Relaxed surfaces of Pb3Ni3O11 (Pn-3)

Miller indices refer to the conventional cell with roughly a = 8.9 Å. A slab's termination, or an adsorbate's site, needn't be the most stable one. Unless it was free, the lattice is the bulk crystal's, which may come from another functional.

A (110) slab (24 Ni, 88 O and 24 Pb atoms), relaxed in r2SCAN with the first 58 atoms held:
136
Lattice="8.9269 0 0 0 12.6245 0 0 0 26.7906" pbc="T T F"
O 0.353 2.107 11.222
Ni 2.232 2.184 11.247
O 4.11 2.159 11.171
O 8.574 8.42 11.222
O 4.817 8.471 11.171
Ni 6.695 8.496 11.247
O 2.195 0.305 11.415
O 6.695 2.301 11.365
O 2.232 4.011 11.365
O 6.731 6.617 11.415
O 2.232 8.613 11.365
O 6.695 10.323 11.365
Pb 0 0 12.22
Ni 5.32 3.156 12.22
Ni 8.07 3.156 12.22
Pb 0 6.312 12.22
Ni 0.857 9.468 12.22
Ni 3.607 9.468 12.22
O 2.195 6.007 13.024
O 6.731 12.319 13.024
O 2.232 2.301 13.075
O 6.695 4.011 13.075
O 6.695 8.613 13.075
O 2.232 10.323 13.075
Ni 2.232 4.128 13.192
O 0.353 4.205 13.217
Ni 6.695 10.441 13.192
O 8.574 10.517 13.217
O 4.11 4.154 13.268
O 4.817 10.466 13.268
O 8.142 1.802 13.522
O 0.785 8.115 13.522
Pb 3.51 0 13.568
O 5.248 1.853 13.573
Pb 5.417 6.312 13.568
O 3.679 8.166 13.573
O 1.261 0 14.002
O 7.666 6.312 14.002
Ni 6.695 0.972 14.404
Ni 2.232 7.284 14.404
O 2.268 3.961 15.071
O 6.659 10.273 15.071
O 5.486 0 15.376
O 7.904 0 15.376
O 3.203 1.373 15.376
Pb 0.954 1.807 15.376
Pb 4.463 3.156 15.376
Pb 7.973 4.505 15.376
O 5.724 4.939 15.376
O 1.022 6.312 15.376
O 3.441 6.312 15.376
O 5.724 7.686 15.376
Pb 7.973 8.12 15.376
Pb 4.463 9.468 15.376
Pb 0.954 10.817 15.376
O 3.203 11.251 15.376
O 6.659 2.351 15.681
O 2.268 8.664 15.681
Pb 5.508 0.202 7.074
Pb 3.419 6.515 7.074
O 3.548 1.975 7.396
O 5.379 8.287 7.396
O 7.766 0.423 7.584
O 1.161 6.735 7.584
O 0.171 3.19 8.009
O 8.756 9.502 8.009
Ni 2.377 1.05 8.318
Ni 6.55 7.363 8.318
O 3.049 4.874 8.632
O 5.878 11.186 8.632
O 6.47 3.934 8.786
Pb 0.783 4.993 8.779
O 2.457 10.246 8.786
Pb 8.144 11.305 8.779
O 5.705 1.429 8.922
O 3.222 7.741 8.922
O 5.432 6.241 9.046
O 7.794 6.208 8.954
O 1.133 12.52 8.954
O 3.495 12.553 9.046
Pb 4.39 3.194 9.098
Pb 4.537 9.507 9.098
Pb 7.761 2.072 9.21
Pb 1.165 8.384 9.21
O 2.262 2.366 9.451
O 6.664 8.679 9.451
Ni 6.634 5.268 10.043
Ni 2.293 11.58 10.043
O 7.739 0.073 10.353
O 1.188 6.386 10.353
Pb 3.498 6.282 10.843
Pb 5.429 12.595 10.843
O 5.211 4.464 10.911
O 8.12 4.478 10.861
O 0.807 10.79 10.861
O 3.716 10.777 10.911
Ni 2.22 5.351 16.338
Ni 6.707 11.663 16.338
O 1.296 0.001 16.699
O 7.631 6.313 16.699
O 0.801 4.443 17.136
O 3.701 4.524 17.142
O 5.226 10.836 17.142
O 8.126 10.755 17.136
Pb 3.524 0.075 17.354
Pb 5.403 6.387 17.354
Ni 6.758 2.128 17.598
O 4.874 2.191 17.558
O 6.778 3.942 17.578
Ni 2.169 8.44 17.598
O 4.053 8.504 17.558
O 2.149 10.254 17.578
O 8.673 2.072 17.727
O 0.253 8.384 17.727
O 6.812 0.272 17.768
O 2.115 6.584 17.768
O 2.376 2.309 17.902
O 6.551 8.622 17.902
Pb 8.904 6.245 18.445
Pb 0.023 12.558 18.445
Ni 0.991 3.285 18.544
Ni 3.743 3.367 18.511
Ni 7.936 9.598 18.544
Ni 5.183 9.679 18.511
Ni 6.797 4.17 19.32
O 6.836 5.997 19.251
Ni 2.129 10.483 19.32
O 2.091 12.309 19.251
O 6.799 2.363 19.405
O 2.33 4.062 19.41
O 4.989 4.25 19.449
O 2.128 8.675 19.405
O 6.596 10.375 19.41
O 3.938 10.562 19.449
O 8.674 4.277 19.497
O 0.252 10.589 19.497

A (110) slab (24 Ni, 88 O and 24 Pb atoms), relaxed in r2SCAN with the first 56 atoms held:
136
Lattice="8.9269 0 0 0 12.6245 0 0 0 27.0445" pbc="T T F"
O 4.11 2.159 11.425
O 4.817 8.471 11.425
O 0.353 2.107 11.476
Ni 2.232 2.184 11.501
O 8.574 8.42 11.476
Ni 6.695 8.496 11.501
O 6.695 2.301 11.618
O 2.232 4.011 11.618
O 2.232 8.613 11.618
O 6.695 10.323 11.618
O 2.195 0.305 11.669
O 6.731 6.617 11.669
Pb 0 0 12.473
Ni 5.32 3.156 12.473
Ni 8.07 3.156 12.473
Pb 0 6.312 12.473
Ni 0.857 9.468 12.473
Ni 3.607 9.468 12.473
O 2.232 2.301 13.329
O 6.695 4.011 13.329
O 2.195 6.007 13.278
O 6.695 8.613 13.329
O 2.232 10.323 13.329
O 6.731 12.319 13.278
Ni 2.232 4.128 13.446
Ni 6.695 10.441 13.446
O 0.353 4.205 13.471
O 4.11 4.154 13.522
O 4.817 10.466 13.522
O 8.574 10.517 13.471
Pb 3.51 0 13.822
O 8.142 1.802 13.776
O 5.248 1.853 13.827
Pb 5.417 6.312 13.822
O 0.785 8.115 13.776
O 3.679 8.166 13.827
O 1.261 0 14.256
O 7.666 6.312 14.256
Ni 6.695 0.972 14.657
Ni 2.232 7.284 14.657
O 2.268 3.961 15.325
O 6.659 10.273 15.325
O 5.486 0 15.63
O 7.904 0 15.63
O 3.203 1.373 15.63
Pb 0.954 1.807 15.63
Pb 4.463 3.156 15.63
Pb 7.973 4.505 15.63
O 5.724 4.939 15.63
O 1.022 6.312 15.63
O 3.441 6.312 15.63
O 5.724 7.686 15.63
Pb 7.973 8.12 15.63
Pb 4.463 9.468 15.63
Pb 0.954 10.817 15.63
O 3.203 11.251 15.63
O 4.482 4.729 6.949
Pb 5.53 0.151 7.25
O 3.437 1.864 7.503
O 5.194 8.056 7.599
Pb 3.543 6.395 7.659
O 1.348 6.634 7.743
O 7.755 0.371 7.842
O 0.19 3.13 8.274
O 8.766 9.472 8.295
Ni 6.497 7.269 8.536
Ni 2.355 1.017 8.579
Pb 4.44 3.358 8.759
O 5.868 11.125 8.792
O 5.65 1.493 9.04
Pb 0.728 4.964 9.034
O 6.555 3.949 9.071
O 2.467 10.217 9.053
Pb 8.115 11.275 9.066
O 2.95 4.883 9.217
O 7.811 6.255 9.222
O 1.116 12.499 9.236
O 3.215 7.703 9.336
O 3.486 12.527 9.292
O 5.388 6.209 9.402
Pb 4.539 9.501 9.393
Pb 7.731 2.047 9.453
Pb 1.159 8.395 9.53
O 2.363 2.353 9.674
O 6.613 8.633 9.656
Ni 6.643 5.267 10.34
Ni 2.291 11.569 10.307
O 7.695 0.076 10.604
O 1.172 6.394 10.594
Pb 5.341 0.121 11.051
O 8.134 4.493 11.133
O 0.801 10.784 11.119
O 5.222 4.465 11.176
Pb 3.474 6.125 11.174
O 3.724 10.793 11.179
O 6.697 2.331 16.023
O 2.254 8.62 15.95
Ni 2.209 5.337 16.574
Ni 6.705 11.666 16.592
O 7.615 6.237 17
O 1.308 12.623 16.965
O 3.671 4.498 17.326
O 0.796 4.401 17.383
O 5.224 10.831 17.401
O 8.134 10.759 17.394
Pb 3.528 0.093 17.601
Pb 5.384 6.398 17.683
O 4.9 2.239 17.818
O 4.066 8.485 17.82
O 2.173 10.233 17.839
Ni 2.177 8.418 17.857
Ni 6.747 2.092 17.954
O 2.125 6.563 18.019
O 0.264 8.372 17.978
O 6.803 0.246 18.054
O 8.643 2.045 18.077
O 2.402 2.267 18.248
O 6.57 8.613 18.155
Ni 3.736 3.409 18.729
Pb 0.016 6.243 18.72
Pb 0.064 12.536 18.717
Ni 0.992 3.265 18.817
Ni 7.956 9.589 18.794
Ni 5.203 9.668 18.766
O 5.03 4.487 19.414
Ni 6.815 4.205 19.527
O 2.149 12.271 19.506
O 2.337 4.127 19.614
O 6.924 6.006 19.551
Ni 2.161 10.449 19.583
O 6.619 10.384 19.649
O 6.707 2.461 19.689
O 8.663 4.244 19.708
O 2.135 8.642 19.664
O 3.963 10.498 19.741
O 0.281 10.568 19.752

A (111) slab (24 Ni, 88 O and 24 Pb atoms), relaxed in r2SCAN with the first 52 atoms held:
136
Lattice="12.6245 0 0 6.3122 10.9331 0 0 0 24.3199" pbc="T T F"
O 10.822 3.533 10.243
O 16.778 7.606 10.243
O 10.273 10.727 10.243
O 6.312 0.987 10.713
O 4.011 4.973 10.713
O 8.613 4.973 10.713
O 12.93 4.972 10.651
O 10.466 8.183 10.651
O 14.478 8.711 10.651
Pb 1.807 1.043 10.753
Pb 10.817 1.043 10.753
Ni 14.808 4.905 10.809
Ni 9.468 6.589 10.809
Pb 6.312 8.846 10.753
Ni 13.597 10.372 10.809
O 6.312 3.644 10.91
O 0 0 11.697
Ni 11.652 4.206 11.798
Ni 15.781 7.988 11.798
Ni 10.441 9.672 11.798
Pb 4.505 2.601 11.854
Pb 8.12 2.601 11.854
O 12.624 2.657 11.894
Pb 6.312 5.731 11.854
O 8.613 9.605 11.894
O 16.636 9.605 11.894
O 10.771 5.866 11.956
O 14.783 6.395 11.956
O 12.319 9.605 11.956
O 8.115 0.111 12.364
O 2.351 3.85 12.364
O 8.471 6.972 12.364
O 4.205 0.287 12.862
O 10.273 3.498 12.862
O 4.459 7.148 12.862
Pb 12.624 7.289 12.956
O 6.312 2.058 13.153
O 4.939 4.437 13.153
O 7.686 4.437 13.153
O 10.517 0.864 13.27
O 1.802 1.393 13.27
O 12.624 4.632 13.29
O 10.323 8.617 13.29
O 14.926 8.617 13.29
O 6.617 8.676 13.27
Ni 13.597 3.083 13.386
Ni 8.496 8.55 13.386
Ni 15.781 10.234 13.386
Pb 0 0 13.881
Pb 6.312 0 13.881
Pb 3.156 5.467 13.881
Pb 9.468 5.467 13.881
O 8.4 0.505 6.731
O 2.55 3.406 6.731
O 7.987 7.022 6.731
O 9.62 0.264 7.194
O 1.731 2.47 7.194
O 7.586 8.199 7.194
O 12.959 5.39 7.534
O 10.813 7.949 7.534
O 14.101 8.527 7.534
Pb 0 0 7.605
O 4.239 0.028 7.838
O 10.48 3.657 7.838
O 4.217 7.248 7.838
O 6.458 1.578 8.107
O 4.45 4.552 8.107
O 8.029 4.804 8.107
Ni 8.226 1.19 8.307
Ni 3.23 3.214 8.307
Ni 7.481 6.529 8.307
Pb 12.624 7.289 8.259
Pb 12.448 3.76 8.742
Pb 15.769 8.901 8.742
Pb 9.657 9.206 8.742
Pb 6.312 3.644 8.814
Ni 5.259 0.587 9.233
O 12.574 1.633 9.169
Ni 9.487 4.261 9.233
Ni 4.191 6.086 9.233
O 17.547 10.073 9.169
O 7.752 10.16 9.169
O 10.293 5.906 9.309
O 14.988 5.962 9.309
O 12.592 9.999 9.309
O 4.354 2.274 9.467
O 8.479 2.633 9.467
O 6.105 6.026 9.467
O 8.595 0.081 9.7
O 2.085 3.449 9.7
O 8.257 7.403 9.7
O 3.988 2.279 14.338
O 8.657 2.315 14.338
O 6.291 6.34 14.338
Ni 3.12 0.703 14.356
Ni 10.455 2.35 14.356
Ni 5.361 7.879 14.356
O 12.326 2.21 14.477
O 17.172 9.57 14.477
O 8.375 10.087 14.477
O 14.012 6.398 14.756
O 11.159 6.532 14.756
O 12.702 8.936 14.756
O 14.422 3.7 14.979
O 8.618 7.527 14.979
O 14.834 10.64 14.979
Pb 6.312 3.644 15.099
O 10.517 3.86 15.406
O 16.648 7.178 15.406
O 10.709 10.829 15.406
O 6.647 1.228 15.754
O 4.052 4.563 15.754
O 8.238 5.142 15.754
Ni 8.471 1.338 15.855
Ni 3.235 2.928 15.855
Ni 7.23 6.667 15.855
O 2.316 1.315 15.971
O 10.328 1.348 15.971
O 6.293 8.27 15.971
Pb 12.388 5.327 16.105
Pb 14.442 8.065 16.105
Pb 11.044 8.474 16.105
O 0 0 16.194
Pb 12.898 2.172 16.656
Pb 8.057 9.61 16.656
Pb 16.919 10.084 16.656
Ni 5.231 0.708 16.795
Ni 9.396 4.176 16.795
Ni 4.31 6.049 16.795
O 4.601 2.35 16.855
O 8.289 2.81 16.855
O 6.047 5.774 16.855
O 12.624 7.289 17.063
O 10.513 5.25 17.486
O 15.446 6.479 17.486
O 11.915 10.137 17.486

A (100) slab (24 Ni, 88 O and 24 Pb atoms), relaxed in r2SCAN with the first 74 atoms held:
136
Lattice="8.9269 0 0 0 8.9269 0 0 0 32.1767" pbc="T T F"
O 6.695 6.695 11.508
Pb 0.954 0.954 11.576
Pb 3.51 3.51 11.576
O 6.659 0.353 11.745
Ni 6.695 2.232 11.673
O 6.731 4.11 11.745
O 0.785 6.659 12.177
O 3.679 6.731 12.177
Pb 4.463 0 12.53
Pb 0 4.463 12.53
O 5.248 2.195 12.884
O 8.142 2.268 12.884
O 2.195 4.817 13.315
O 2.268 8.574 13.315
Ni 2.232 6.695 13.387
Pb 5.417 5.417 13.484
Pb 7.973 7.973 13.484
O 2.232 2.232 13.553
O 7.666 5.724 13.791
O 5.724 7.666 13.791
O 4.11 0.785 14.726
O 0.353 3.679 14.726
O 0.353 0.785 14.798
Ni 2.232 0.857 14.762
O 6.695 1.022 14.762
Ni 5.32 2.232 14.762
Ni 8.07 2.232 14.762
O 6.695 3.441 14.762
Ni 2.232 3.607 14.762
O 4.11 3.679 14.798
O 1.022 6.695 14.762
O 3.441 6.695 14.762
O 5.724 5.724 15.733
O 7.666 7.666 15.733
O 2.232 2.232 15.971
Pb 7.973 5.417 16.04
Pb 5.417 7.973 16.04
Ni 2.232 6.695 16.137
O 2.268 4.817 16.209
O 2.195 8.574 16.209
O 8.142 2.195 16.64
O 5.248 2.268 16.64
Pb 0 0 16.994
Pb 4.463 4.463 16.994
O 0.785 6.731 17.347
O 3.679 6.659 17.347
O 6.731 0.353 17.778
O 6.659 4.11 17.778
Pb 3.51 0.954 17.947
Ni 6.695 2.232 17.85
Pb 0.954 3.51 17.947
O 6.695 6.695 18.016
O 1.261 1.261 18.254
O 3.203 3.203 18.254
O 5.486 2.232 19.225
O 7.904 2.232 19.225
O 4.817 5.248 19.189
Ni 6.695 5.32 19.225
O 2.232 5.486 19.225
Ni 0.857 6.695 19.225
Ni 3.607 6.695 19.225
O 2.232 7.904 19.225
Ni 6.695 8.07 19.225
O 8.574 8.142 19.189
O 8.574 5.248 19.262
O 4.817 8.142 19.262
O 3.203 1.261 20.197
O 1.261 3.203 20.197
O 6.695 6.695 20.435
Pb 0.954 0.954 20.503
Pb 3.51 3.51 20.503
Ni 6.695 2.232 20.6
O 6.659 0.353 20.672
O 6.731 4.11 20.672
O 2.773 5.152 6.967
O 1.69 8.238 6.967
Ni 2.232 6.695 7.526
O 8.138 2.168 7.739
O 5.252 2.295 7.739
Pb 8.881 0.044 8.163
Pb 4.509 4.419 8.163
O 0.744 6.602 8.47
O 3.72 6.788 8.47
O 6.717 0.344 8.831
O 6.674 4.12 8.831
Ni 6.695 2.232 8.925
Pb 3.726 0.994 9.046
Pb 0.737 3.47 9.046
O 6.695 6.695 9.085
O 1.398 1.245 9.204
O 3.066 3.219 9.204
O 5.467 2.241 10.294
O 7.923 2.222 10.294
O 4.828 5.264 10.268
Ni 6.709 5.326 10.279
O 2.254 5.5 10.312
Ni 0.853 6.676 10.316
Ni 3.61 6.715 10.316
O 2.21 7.891 10.312
Ni 6.682 8.064 10.279
O 8.562 8.126 10.268
O 8.571 5.23 10.353
O 4.82 8.16 10.353
O 3.218 1.259 11.259
O 1.246 3.205 11.259
O 0.75 6.689 21.09
O 3.714 6.701 21.09
Pb 8.834 4.591 21.48
Pb 4.556 8.799 21.48
O 5.254 2.231 21.747
O 8.136 2.232 21.747
O 2.177 4.823 22.163
O 2.287 8.568 22.163
Ni 2.232 6.695 22.28
O 2.232 2.232 22.368
O 7.523 5.657 22.966
O 5.867 7.734 22.966
Pb 5.299 5.491 23.15
Pb 8.091 7.9 23.15
Ni 2.237 0.9 23.535
Ni 2.227 3.563 23.535
O 0.357 0.819 23.612
O 4.069 0.818 23.562
Ni 5.303 2.23 23.56
Ni 8.087 2.233 23.56
O 0.395 3.646 23.562
O 4.107 3.644 23.612
O 3.497 6.587 23.581
O 0.966 6.803 23.581
O 6.721 1.091 23.836
O 6.669 3.372 23.836
O 2.232 2.232 24.747
O 5.703 5.764 25.209
O 7.687 7.626 25.209
Pb 7.93 5.378 25.326
Pb 5.461 8.012 25.326
